Relaxed structures from a DFT study of interstitial H in amorphous In-Ga-Zn oxide (In:Ga:Zn = 10:1:1)

They can include metastable forms and reference structures, such as a clean host or a free molecule. Learned potentials proposed many of the starting structures, and made any amorphous part.

A periodic cell (Ga6HIn60O105Zn6, charge -1), relaxed in r2SCAN:
178
Lattice="13.2396 0 0 0 13.2396 0 0 0 13.2396" pbc="T T T"
O 9.692 10.288 0.018
Zn 8.996 12.117 0.286
O 4.923 7.893 0.403
In 6.201 9.688 0.443
O 0.96 3.348 0.453
In 8.466 3.689 0.53
In 0.842 7.934 0.524
O 9.354 1.809 0.558
In 2.122 11.399 0.615
O 11.561 12.627 0.559
O 7 11.695 0.727
O 8.062 5.822 0.82
O 3.471 2.77 0.946
O 5.894 1.045 1.015
O 1.614 0.33 1.089
In 6.101 6.196 1.082
O 2.513 6.657 1.071
In 11.155 5.62 1.258
In 9.393 8.544 1.345
O 3.895 12.229 1.385
O 6.474 3.81 1.483
O 2.286 9.401 1.452
O 0.236 11.037 1.522
In 3.295 4.783 1.656
O 7.373 8.458 1.651
O 11.988 1.748 1.796
In 12.998 13.082 2.031
O 9.185 12.764 2.135
In 0.162 3.256 2.342
O 9.674 4.022 2.29
O 5.118 9.983 2.343
In 3.12 1.274 2.366
In 3.771 8.121 2.362
In 7.118 13.216 2.389
O 13.208 7.861 2.495
O 10.583 9.764 2.548
In 9.883 1.793 2.586
O 4.798 5.976 2.732
O 10.21 6.94 2.653
O 12.322 4.9 2.974
Ga 6.416 3.026 3.149
In 0.992 9.731 3.149
Ga 4.337 11.553 3.082
O 1.873 4.731 3.164
O 7.769 1.778 3.348
In 8.806 5.508 3.448
Zn 6.585 8.926 3.37
O 1.464 2.078 3.476
In 9.534 11.198 3.547
O 4.764 2.352 3.564
In 11.507 8.296 3.773
In 0.849 6.448 3.894
O 2.829 10.708 3.942
O 3.387 13.176 3.878
O 5.865 12.403 3.981
O 0.193 12.793 4.028
O 7.628 7.063 4.095
O 2.26 8.024 4.05
O 4.965 8.195 4.253
O 7.936 9.92 4.333
O 10.68 1.461 4.431
O 6.974 4.371 4.365
H 8.384 12.529 4.354
In 5.682 6.223 4.712
O 12.866 9.765 4.668
In 1.883 3.559 4.962
In 4.809 0.982 5.125
O 12.285 6.739 5.06
In 12.637 1.119 5.176
In 11.691 4.73 5.211
O 10.668 11.796 5.182
In 1.96 12.277 5.19
O 9.632 4.774 5.273
O 13.024 3.168 5.393
In 3.469 9.238 5.396
O 10.382 8.73 5.523
In 6.971 11.236 5.623
In 9.631 0.273 5.793
O 1.398 5.452 5.806
In 8.388 8.115 5.79
O 4.395 5.108 6.001
In 8.034 3.597 6.051
O 3.147 2.487 6.17
O 5.137 10.435 6.298
In 11.56 10.356 6.283
O 6.173 2.181 6.439
O 6.495 7.153 6.481
O 3.728 13.127 6.519
O 0.846 0.226 6.562
O 2.392 10.697 6.649
O 7.888 12.734 6.627
Zn 11.531 7.451 6.829
O 11.473 0.611 6.976
O 9.023 2.03 6.959
In 2.897 6.211 6.953
O 3.719 8.042 7.127
O 7.68 9.699 7.096
In 4.732 3.469 7.266
O 11.556 5.484 7.445
O 12.655 9.022 7.507
O 9.542 7.412 7.609
In 5.716 8.818 7.621
In 2.453 1.11 7.718
In 7.275 0.918 7.946
O 7.798 4.677 7.87
Zn 1.2 9.871 7.871
In 4.114 11.567 7.861
Zn 6.506 6.087 8.077
Ga 12.819 13.153 8.117
O 10.562 10.737 8.29
In 10.546 1.96 8.527
In 9.642 5.51 8.526
In 13.11 4.858 8.646
In 8.994 9.211 8.685
O 5.782 12.777 8.685
O 3.646 2.459 8.835
O 12.512 2.919 8.793
O 1.891 5.566 8.754
O 0.211 11.47 8.779
O 5.042 4.907 8.865
O 7.005 7.838 9.027
O 0.906 0.884 9.077
O 4.967 10.099 9.239
O 8.922 0.591 9.327
O 3.167 12.788 9.324
O 2.148 9.227 9.412
O 6.57 2.083 9.521
In 12.109 9.726 9.546
O 11.662 0.465 9.598
O 9.808 3.594 9.621
O 12.937 7.765 9.934
In 10.174 12.198 10.02
In 3.158 4.153 10.148
O 8.345 10.769 10.14
In 4.69 1.016 10.155
In 1.707 7.36 10.206
In 6.376 11.385 10.202
Ga 13.115 1.901 10.333
In 6.464 3.98 10.294
O 10.295 8.732 10.339
In 1.344 12.408 10.407
O 10.06 6.034 10.534
O 12.486 5.137 10.653
O 1.459 3.049 10.931
O 4.221 7.577 10.877
In 6.201 7.634 10.876
In 3.483 9.683 10.986
O 11.718 11.149 11.041
Ga 10.844 4.207 11.053
O 7.034 5.742 11.132
In 8.026 1.208 11.162
O 4.697 3.184 11.218
O 6.341 13.19 11.324
O 2.348 5.655 11.449
In 11.665 7.301 11.505
O 11.799 2.618 11.575
Zn 9.099 9.604 11.59
O 0.443 0.603 11.685
O 2.224 11.18 11.816
O 9.512 13.148 11.906
O 5.216 10.616 11.979
O 3.761 0.729 12.058
O 7.347 2.966 12.068
In 8.744 6.382 12.135
O 2.199 8.216 12.124
O 7.605 8.421 12.138
In 0.597 4.634 12.169
Ga 3.532 6.846 12.603
In 1.965 1.704 12.685
O 12.606 8.891 12.671
O 10.165 4.589 12.768
In 11.149 1.166 12.884
In 11.834 10.706 13.12
In 5.226 12.682 13.052
In 5.337 2.82 13.189
O 4.571 5.248 13.182
O 12.812 6.147 13.214
O 10.293 7.329 13.152

A periodic cell (Ga6HIn60O105Zn6, charge -1), relaxed in HSE06:
178
Lattice="13.2396 0 0 0 13.2396 0 0 0 13.2396" pbc="T T T"
O 9.689 10.28 0.016
Zn 8.958 12.094 0.281
O 0.942 3.331 0.428
In 8.451 3.689 0.53
In 0.84 7.935 0.533
O 4.91 7.909 0.456
In 6.176 9.69 0.457
O 11.607 12.645 0.53
O 9.341 1.818 0.6
In 2.111 11.392 0.597
O 8.019 5.803 0.744
O 6.971 11.687 0.719
O 5.875 1.024 1.008
O 3.476 2.803 0.975
O 1.637 0.352 1.096
In 6.095 6.216 1.097
O 2.516 6.667 1.083
In 11.146 5.613 1.243
In 9.387 8.535 1.336
O 3.886 12.175 1.348
O 6.472 3.789 1.493
O 2.269 9.406 1.454
O 0.251 11.065 1.531
O 7.373 8.465 1.642
In 3.316 4.812 1.681
O 11.979 1.746 1.811
In 13.017 13.103 2.021
O 9.165 12.736 2.129
In 0.157 3.259 2.312
O 9.624 4.025 2.295
In 3.103 1.322 2.39
In 3.763 8.15 2.366
O 5.119 9.988 2.362
In 7.116 13.217 2.375
O 13.219 7.86 2.504
In 9.871 1.815 2.612
O 10.207 6.923 2.638
O 10.539 9.738 2.568
O 4.825 5.957 2.75
O 12.288 4.862 2.94
In 0.985 9.745 3.146
Ga 4.325 11.563 3.062
Ga 6.429 3.031 3.168
O 1.861 4.759 3.157
O 7.762 1.761 3.343
Zn 6.587 8.918 3.37
O 1.461 2.124 3.467
In 8.827 5.502 3.483
In 9.518 11.191 3.55
O 4.783 2.343 3.592
In 11.504 8.28 3.758
In 0.882 6.481 3.903
O 2.822 10.727 3.946
O 3.39 13.188 3.854
O 2.265 8.063 4.043
O 5.859 12.414 3.968
O 0.206 12.837 4.021
O 7.643 7.045 4.113
O 4.958 8.185 4.244
O 7.931 9.904 4.349
O 10.672 1.423 4.434
O 6.996 4.357 4.395
H 8.359 12.495 4.35
O 12.841 9.763 4.641
In 5.693 6.229 4.726
In 1.854 3.584 4.959
O 12.302 6.725 5.035
In 4.864 0.94 5.099
In 12.63 1.122 5.189
In 11.709 4.734 5.181
O 10.635 11.766 5.2
In 1.97 12.3 5.182
O 9.666 4.739 5.265
O 13.014 3.17 5.397
In 3.478 9.256 5.387
O 10.39 8.686 5.52
In 6.991 11.231 5.623
In 9.64 0.259 5.811
O 1.435 5.487 5.784
In 8.387 8.117 5.803
O 4.427 5.131 6.036
In 8.061 3.6 6.072
O 3.084 2.551 6.213
In 11.545 10.325 6.267
O 5.151 10.45 6.288
O 6.16 2.172 6.454
O 6.498 7.172 6.481
O 3.733 13.166 6.5
O 0.849 0.221 6.559
O 2.407 10.717 6.648
O 7.865 12.766 6.597
Zn 11.544 7.442 6.824
O 11.481 0.603 6.978
O 9.029 2.022 6.969
In 2.912 6.211 6.966
O 3.725 8.044 7.093
O 7.684 9.703 7.098
In 4.719 3.461 7.256
O 11.581 5.498 7.46
O 12.658 9.038 7.507
O 9.536 7.419 7.625
In 5.708 8.829 7.61
In 2.447 1.133 7.706
O 7.848 4.709 7.842
In 4.132 11.597 7.833
In 7.274 0.922 7.95
Zn 1.221 9.886 7.89
Zn 6.525 6.083 8.072
Ga 12.827 13.146 8.124
O 10.552 10.732 8.284
In 10.553 1.954 8.538
In 9.67 5.526 8.544
In 13.109 4.829 8.657
O 1.878 5.563 8.745
In 8.989 9.22 8.683
O 5.795 12.778 8.683
O 3.658 2.45 8.847
O 12.521 2.899 8.799
O 0.223 11.468 8.809
O 5.054 4.879 8.863
O 6.971 7.859 9.013
O 0.912 0.883 9.063
O 4.952 10.123 9.215
O 8.916 0.595 9.335
O 3.184 12.805 9.297
O 2.177 9.173 9.403
O 6.568 2.074 9.537
In 12.079 9.731 9.531
O 11.656 0.448 9.586
O 9.857 3.61 9.605
O 12.927 7.802 9.979
In 10.157 12.207 10.026
In 4.688 1.008 10.148
In 3.156 4.137 10.149
O 8.328 10.771 10.139
In 1.679 7.351 10.223
In 6.362 11.373 10.194
Ga 13.124 1.887 10.341
In 6.431 3.961 10.32
O 10.277 8.724 10.329
In 1.393 12.42 10.389
O 10.101 6.029 10.552
O 12.515 5.111 10.657
O 1.465 3.053 10.936
O 4.253 7.601 10.934
In 6.221 7.607 10.862
O 7.094 5.732 11.023
In 3.488 9.667 10.976
O 11.655 11.123 11.035
Ga 10.87 4.197 11.063
In 7.991 1.191 11.156
O 4.687 3.198 11.251
O 6.318 13.171 11.316
O 2.361 5.657 11.432
In 11.659 7.329 11.53
O 11.782 2.573 11.572
Zn 9.086 9.595 11.585
O 0.497 0.59 11.657
O 2.24 11.173 11.8
O 9.481 13.16 11.916
O 3.763 0.739 12.048
O 5.221 10.595 11.968
O 7.339 2.944 12.077
In 8.75 6.371 12.11
O 2.186 8.203 12.126
O 7.611 8.383 12.127
In 0.624 4.649 12.171
Ga 3.534 6.859 12.62
In 1.97 1.703 12.682
O 12.586 8.903 12.726
O 10.175 4.567 12.777
In 11.098 1.178 12.913
In 5.209 12.675 13.042
In 11.816 10.724 13.104
In 5.333 2.805 13.213
O 4.576 5.282 13.198
O 12.812 6.151 13.205
O 10.279 7.315 13.154

A periodic cell (Ga6HIn60O105Zn6, charge -1), relaxed in r2SCAN:
178
Lattice="13.2396 0 0 0 13.2396 0 0 0 13.2396" pbc="T T T"
O 9.685 10.294 0.039
In 11.808 10.661 0.017
O 4.957 7.863 0.415
In 6.205 9.706 0.438
Zn 9.09 12.165 0.389
O 9.383 1.711 0.55
O 0.992 3.398 0.493
In 8.447 3.599 0.474
In 0.828 7.915 0.544
In 2.138 11.415 0.643
O 7.036 11.728 0.646
O 11.386 12.588 0.687
O 6.007 1.054 0.828
O 8.04 5.819 0.862
O 3.461 2.781 1.038
In 6.054 6.096 1.057
O 2.509 6.687 1.094
O 1.582 0.342 1.16
In 11.119 5.577 1.254
In 9.388 8.503 1.325
O 3.918 12.266 1.344
O 6.46 3.779 1.41
O 2.271 9.419 1.456
O 0.225 11.07 1.522
O 12.021 1.76 1.716
In 3.235 4.794 1.673
O 7.419 8.643 1.735
In 12.942 13.077 2.089
O 9.638 4.017 2.24
In 7.056 0.015 2.312
O 5.083 10.002 2.313
In 0.145 3.279 2.362
In 3.777 8.14 2.351
O 9.079 12.68 2.39
In 3.05 1.324 2.455
O 13.219 7.838 2.509
O 10.611 9.733 2.498
In 9.906 1.823 2.555
O 10.202 6.923 2.65
O 4.783 5.94 2.733
O 12.253 4.872 2.988
Ga 6.427 3.049 3.115
Ga 4.336 11.588 3.055
O 1.828 4.739 3.201
In 0.997 9.739 3.159
O 7.789 1.804 3.265
In 8.763 5.523 3.41
Zn 6.546 9.046 3.422
O 1.373 2.096 3.583
O 4.816 2.307 3.557
In 9.455 11.014 3.574
In 11.498 8.276 3.766
In 0.857 6.484 3.948
O 2.824 10.737 3.942
O 5.873 12.433 3.881
O 3.389 13.187 3.879
O 7.639 7.114 4.107
O 2.259 8.059 4.056
O 0.17 12.8 4.089
O 4.952 8.198 4.223
O 10.833 1.538 4.337
O 6.972 4.402 4.319
O 7.817 10.053 4.475
O 12.798 9.785 4.587
In 5.688 6.254 4.698
In 1.886 3.624 5.042
In 4.988 0.894 5.074
O 12.263 6.747 5.063
In 12.796 1.247 5.189
In 11.636 4.751 5.201
In 1.991 12.322 5.225
O 9.578 4.806 5.263
O 10.224 11.742 5.298
In 3.477 9.26 5.386
O 13.038 3.287 5.501
O 10.365 8.798 5.502
In 9.763 0.463 5.728
O 1.412 5.537 5.846
In 8.394 8.14 5.813
O 7.748 13.188 5.918
O 4.397 5.143 5.983
In 7.036 11.291 6.018
In 7.989 3.639 6.071
O 3.111 2.521 6.228
In 11.597 10.454 6.249
O 5.159 10.361 6.268
O 6.191 2.276 6.422
O 6.508 7.166 6.492
O 3.812 13.167 6.473
O 0.973 0.371 6.603
O 2.417 10.735 6.667
H 12.684 11.808 6.699
Zn 11.553 7.483 6.83
O 11.546 0.756 6.917
O 9.077 2.11 6.958
In 2.929 6.231 6.999
O 3.718 8.069 7.126
In 4.693 3.486 7.246
O 7.707 9.668 7.206
O 11.565 5.476 7.434
O 12.648 8.99 7.493
O 9.562 7.413 7.619
In 5.688 8.793 7.663
In 7.346 0.892 7.795
In 2.523 1.081 7.84
In 4.198 11.591 7.784
Zn 1.215 9.856 7.864
O 7.781 4.669 7.952
Ga 12.886 12.992 8.004
Zn 6.498 6.104 8.086
O 6.335 12.265 8.11
O 10.53 10.691 8.405
In 10.648 1.926 8.514
In 9.671 5.5 8.504
In 13.133 4.819 8.596
O 12.672 2.837 8.752
O 5.055 4.933 8.848
O 1.899 5.572 8.775
In 9.013 9.15 8.776
O 3.572 2.591 8.867
O 0.244 11.315 8.879
O 6.989 7.831 9.08
O 8.943 0.539 9.234
O 0.966 0.624 9.249
O 4.9 10.1 9.24
O 3.598 12.967 9.232
O 6.52 2 9.389
O 2.153 9.171 9.404
O 11.7 0.317 9.498
O 9.886 3.583 9.533
In 12.12 9.671 9.53
O 12.925 7.746 9.98
In 10.189 12.139 10.014
In 6.377 11.352 10.07
In 4.639 1.215 10.246
In 6.574 3.941 10.166
In 3.177 4.232 10.169
In 1.694 7.35 10.229
O 8.338 10.73 10.2
Ga 13.206 1.884 10.31
O 10.327 8.76 10.447
O 10.041 6.021 10.526
O 12.49 5.104 10.608
In 0.652 12.204 10.724
O 4.192 7.572 10.896
In 6.171 7.58 10.926
O 1.494 2.993 10.986
Ga 10.838 4.195 11.02
In 3.426 9.741 10.973
In 8.025 1.111 11.08
O 11.951 11.198 11.139
O 6.259 13.157 11.128
O 4.774 3.262 11.176
O 7.004 5.681 11.169
O 11.767 2.598 11.475
O 2.305 5.66 11.479
In 11.649 7.285 11.535
Zn 9.033 9.595 11.652
O 2.168 11.286 11.821
O 0.215 0.672 11.887
O 7.423 2.906 11.939
O 9.545 13.106 11.862
O 5.182 10.613 11.973
In 8.723 6.323 12.145
O 2.182 8.247 12.143
O 3.808 0.899 12.176
In 0.562 4.601 12.153
O 7.59 8.364 12.182
Ga 3.514 6.871 12.617
O 10.127 4.542 12.737
O 12.563 8.858 12.743
In 11.246 1.132 12.846
In 1.921 1.692 12.755
In 5.24 12.663 12.971
In 5.258 2.796 13.154
O 4.491 5.225 13.175
O 12.783 6.107 13.212
O 10.27 7.266 13.16

A periodic cell (Ga6HIn60O105Zn6, charge -1), relaxed in HSE06:
178
Lattice="13.2396 0 0 0 13.2396 0 0 0 13.2396" pbc="T T T"
O 9.715 10.279 0.033
In 6.191 9.701 0.445
Zn 9.074 12.127 0.375
O 0.974 3.379 0.47
In 8.431 3.598 0.464
O 4.958 7.864 0.464
O 9.379 1.721 0.58
In 0.827 7.914 0.558
In 2.122 11.406 0.619
O 7.015 11.716 0.606
O 11.421 12.602 0.662
O 5.984 1.032 0.803
O 8.003 5.796 0.799
O 3.461 2.813 1.08
In 6.044 6.089 1.072
O 2.517 6.701 1.113
O 1.603 0.362 1.171
In 11.105 5.57 1.242
In 9.396 8.499 1.325
O 3.907 12.203 1.289
O 6.454 3.753 1.412
O 2.254 9.426 1.457
O 0.232 11.091 1.518
O 12.018 1.763 1.725
In 3.252 4.823 1.708
O 7.439 8.682 1.735
In 12.959 13.096 2.073
O 9.589 4.024 2.238
In 7.071 0.018 2.258
In 0.145 3.285 2.338
O 5.083 9.998 2.316
In 3.774 8.173 2.351
O 9.055 12.622 2.365
In 3.039 1.368 2.489
O 13.229 7.845 2.522
O 10.564 9.712 2.54
In 9.905 1.869 2.57
O 10.2 6.907 2.641
O 4.812 5.907 2.757
O 12.205 4.826 2.952
Ga 4.328 11.594 3.013
Ga 6.439 3.051 3.128
O 7.786 1.785 3.244
O 1.804 4.771 3.196
In 0.995 9.759 3.157
In 8.784 5.518 3.447
Zn 6.551 9.055 3.426
O 1.38 2.142 3.575
O 4.842 2.296 3.599
In 9.424 11.007 3.59
In 11.495 8.269 3.762
O 5.883 12.435 3.798
O 3.413 13.189 3.848
O 2.826 10.755 3.939
In 0.892 6.529 3.958
O 7.66 7.097 4.133
O 2.27 8.102 4.051
O 0.199 12.842 4.069
O 4.952 8.191 4.21
O 10.812 1.464 4.325
O 6.996 4.39 4.338
O 7.812 10.042 4.514
O 12.781 9.791 4.563
In 5.702 6.264 4.713
In 5.101 0.823 5.031
In 1.831 3.652 5.04
O 12.279 6.74 5.037
In 12.773 1.234 5.198
In 11.65 4.764 5.174
In 2.02 12.355 5.21
O 9.608 4.761 5.254
O 10.172 11.713 5.332
In 3.499 9.285 5.376
O 13.005 3.278 5.476
O 10.379 8.767 5.517
In 9.745 0.442 5.739
O 1.435 5.576 5.824
In 8.399 8.139 5.837
O 7.709 13.185 5.915
O 4.435 5.167 6.022
In 8.003 3.637 6.086
In 7.085 11.269 6.082
In 11.604 10.445 6.234
O 2.982 2.641 6.34
O 5.182 10.377 6.272
O 6.185 2.275 6.437
O 3.843 13.232 6.442
O 6.507 7.19 6.496
O 0.974 0.36 6.593
O 2.444 10.766 6.657
H 12.665 11.813 6.675
Zn 11.568 7.485 6.826
O 11.537 0.756 6.912
O 9.066 2.084 6.958
In 2.938 6.227 7.004
O 3.715 8.069 7.092
In 4.678 3.475 7.24
O 7.719 9.653 7.237
O 11.591 5.497 7.444
O 12.653 9.004 7.494
O 9.557 7.419 7.644
In 5.667 8.797 7.665
In 7.337 0.901 7.804
In 2.509 1.108 7.833
In 4.219 11.636 7.752
O 7.831 4.698 7.911
Zn 1.245 9.879 7.871
Ga 12.885 12.993 8.003
Zn 6.515 6.094 8.079
O 6.354 12.267 8.117
O 10.523 10.694 8.43
In 10.65 1.919 8.517
In 9.698 5.511 8.515
In 13.128 4.804 8.615
O 12.675 2.831 8.758
O 1.889 5.571 8.767
In 9.025 9.154 8.79
O 3.593 2.579 8.894
O 5.075 4.901 8.853
O 0.244 11.315 8.875
O 6.943 7.836 9.073
O 8.934 0.543 9.24
O 0.956 0.627 9.235
O 4.884 10.131 9.216
O 3.599 12.995 9.188
O 6.517 1.992 9.41
O 2.171 9.133 9.4
O 11.687 0.302 9.48
O 9.935 3.599 9.51
In 12.114 9.676 9.519
O 12.92 7.769 10.019
In 10.184 12.145 10.019
In 6.371 11.334 10.066
In 6.534 3.919 10.201
In 3.17 4.213 10.169
In 1.674 7.344 10.244
O 8.325 10.722 10.208
In 4.626 1.208 10.251
Ga 13.211 1.885 10.317
O 10.071 6.017 10.54
O 10.329 8.762 10.452
O 12.513 5.079 10.62
In 0.651 12.207 10.709
O 4.215 7.602 10.947
In 6.182 7.553 10.92
O 1.492 2.998 10.991
Ga 10.856 4.187 11.025
In 3.427 9.729 10.962
In 7.997 1.09 11.072
O 7.045 5.674 11.101
O 11.96 11.197 11.126
O 6.234 13.138 11.113
O 4.76 3.26 11.212
O 11.743 2.559 11.468
O 2.32 5.659 11.461
In 11.643 7.31 11.561
Zn 9.021 9.581 11.657
O 2.15 11.266 11.803
O 0.243 0.666 11.867
O 7.432 2.885 11.935
O 9.521 13.106 11.862
O 5.174 10.591 11.962
In 8.728 6.311 12.128
O 2.168 8.229 12.149
O 3.793 0.9 12.172
In 0.589 4.621 12.16
O 7.588 8.336 12.175
Ga 3.517 6.883 12.636
O 10.132 4.526 12.742
In 1.912 1.684 12.755
O 12.549 8.858 12.792
In 11.208 1.143 12.865
In 5.224 12.646 12.95
In 5.235 2.779 13.181
O 4.482 5.247 13.193
O 12.782 6.108 13.21
O 10.256 7.254 13.164
In 11.82 10.682 13.23

A periodic cell (Ga6HIn60O105Zn6, charge -1), relaxed in r2SCAN:
178
Lattice="13.2396 0 0 0 13.2396 0 0 0 13.2396" pbc="T T T"
O 9.761 10.281 0.037
O 4.999 7.815 0.288
In 6.227 9.674 0.41
Zn 9.139 12.117 0.425
O 9.404 1.732 0.538
O 1.038 3.427 0.52
In 8.448 3.611 0.506
In 0.838 7.928 0.538
In 2.12 11.394 0.601
O 7.073 11.687 0.576
O 11.449 12.593 0.666
O 6.044 1.028 0.775
O 8.037 5.807 0.896
In 6.038 6.056 1.037
O 3.492 2.764 1.079
O 2.505 6.694 1.076
O 1.616 0.348 1.191
O 3.915 12.178 1.248
In 11.11 5.601 1.265
O 6.439 3.772 1.433
In 9.397 8.562 1.381
O 2.272 9.402 1.443
O 0.235 11.059 1.528
In 3.201 4.789 1.65
O 12.023 1.758 1.764
O 7.418 8.637 1.752
In 12.979 13.08 2.092
O 5.069 9.918 2.243
In 7.112 13.21 2.233
O 9.656 4.008 2.272
In 3.798 8.114 2.345
In 0.142 3.285 2.371
O 9.141 12.667 2.384
In 3.082 1.358 2.529
O 13.208 7.882 2.516
In 9.897 1.79 2.558
O 10.574 9.786 2.595
O 4.752 5.994 2.713
O 10.194 6.932 2.667
O 12.271 4.904 2.993
Ga 4.334 11.533 2.951
Ga 6.43 3.035 3.14
O 7.793 1.784 3.216
O 1.82 4.742 3.205
In 1.024 9.742 3.167
In 8.749 5.519 3.427
Zn 6.598 9.165 3.446
O 1.37 2.089 3.602
O 4.864 2.245 3.651
O 5.895 12.301 3.652
In 11.483 8.291 3.767
In 9.679 11.175 3.829
O 3.471 13.14 3.839
In 0.838 6.493 3.929
O 2.84 10.721 3.912
O 7.644 7.119 4.136
O 2.273 8.047 4.058
O 0.194 12.769 4.099
O 5.001 8.241 4.234
O 10.765 1.325 4.347
O 6.968 4.414 4.313
O 12.816 9.827 4.625
O 7.909 10.114 4.554
In 5.682 6.274 4.695
In 5.276 0.708 5.025
In 1.786 3.635 5.049
O 12.24 6.774 5.059
In 12.735 1.174 5.202
In 11.614 4.779 5.208
In 2.072 12.368 5.193
O 9.556 4.784 5.294
In 3.521 9.28 5.373
O 12.931 3.227 5.456
O 10.353 8.775 5.531
O 7.244 0.139 5.713
In 9.581 0.359 5.703
O 1.314 5.549 5.844
In 8.36 8.143 5.832
O 4.342 5.169 5.944
In 7.95 3.657 6.129
In 11.547 10.405 6.217
In 7.125 11.313 6.16
O 5.193 10.379 6.291
O 3.85 0.023 6.433
O 2.882 2.681 6.421
O 6.213 2.419 6.52
O 6.475 7.142 6.527
O 0.934 0.288 6.623
O 2.449 10.778 6.629
Zn 11.552 7.47 6.843
O 11.521 0.522 6.902
O 9.07 2.042 6.929
In 2.873 6.244 6.952
O 3.654 8.09 7.134
O 8.918 12.194 7.081
In 4.631 3.516 7.236
O 7.677 9.588 7.277
O 11.579 5.479 7.436
O 12.66 9.037 7.445
O 9.575 7.4 7.635
H 9.572 11.622 7.556
In 5.646 8.772 7.69
In 7.354 0.869 7.824
In 2.523 1.102 7.832
Zn 1.24 9.909 7.804
In 4.217 11.643 7.752
O 7.799 4.683 8.024
Zn 6.487 6.101 8.132
Ga 12.899 13.148 8.079
O 6.304 12.283 8.166
O 10.558 10.68 8.33
In 10.596 1.902 8.506
In 9.69 5.5 8.53
In 13.139 4.792 8.597
O 12.647 2.804 8.734
O 0.149 11.411 8.686
O 1.886 5.589 8.761
In 8.969 9.069 8.831
O 3.6 2.572 8.911
O 5.043 4.934 8.868
O 6.961 7.819 9.142
O 4.864 10.11 9.223
O 3.553 12.964 9.217
O 8.953 0.613 9.336
O 0.98 0.677 9.28
O 6.543 1.981 9.439
O 2.021 9.26 9.432
O 9.925 3.596 9.54
In 12.151 9.667 9.496
O 11.691 0.38 9.559
O 12.899 7.728 9.941
In 6.383 11.314 10.082
In 10.189 12.173 10.051
In 4.647 1.202 10.239
In 6.576 3.937 10.178
In 3.194 4.236 10.175
In 1.684 7.364 10.199
O 8.382 10.749 10.186
Ga 13.195 1.92 10.354
O 10.354 8.799 10.434
O 12.493 5.101 10.603
O 10.037 6.046 10.554
In 0.681 12.217 10.652
O 4.146 7.556 10.806
In 3.422 9.741 10.935
O 1.488 3.006 11.003
Ga 10.84 4.214 11.044
In 6.126 7.559 10.993
O 12.003 11.2 11.067
O 6.26 13.131 11.123
In 8.011 1.108 11.164
O 4.782 3.262 11.193
O 6.985 5.673 11.238
O 11.803 2.644 11.539
O 2.287 5.666 11.463
In 11.646 7.298 11.54
Zn 9.052 9.612 11.664
O 2.147 11.283 11.775
O 0.23 0.662 11.889
O 5.194 10.576 11.933
O 9.562 13.084 11.908
O 7.425 2.924 11.975
O 2.183 8.253 12.119
O 3.807 0.89 12.166
In 0.558 4.606 12.164
In 8.718 6.346 12.184
O 7.607 8.386 12.165
Ga 3.498 6.86 12.581
O 12.597 8.872 12.702
In 1.938 1.685 12.777
O 10.125 4.568 12.758
In 11.255 1.137 12.855
In 5.249 12.638 12.942
In 5.269 2.779 13.157
O 4.455 5.199 13.167
O 12.777 6.123 13.211
O 10.266 7.311 13.184
In 11.864 10.679 13.216
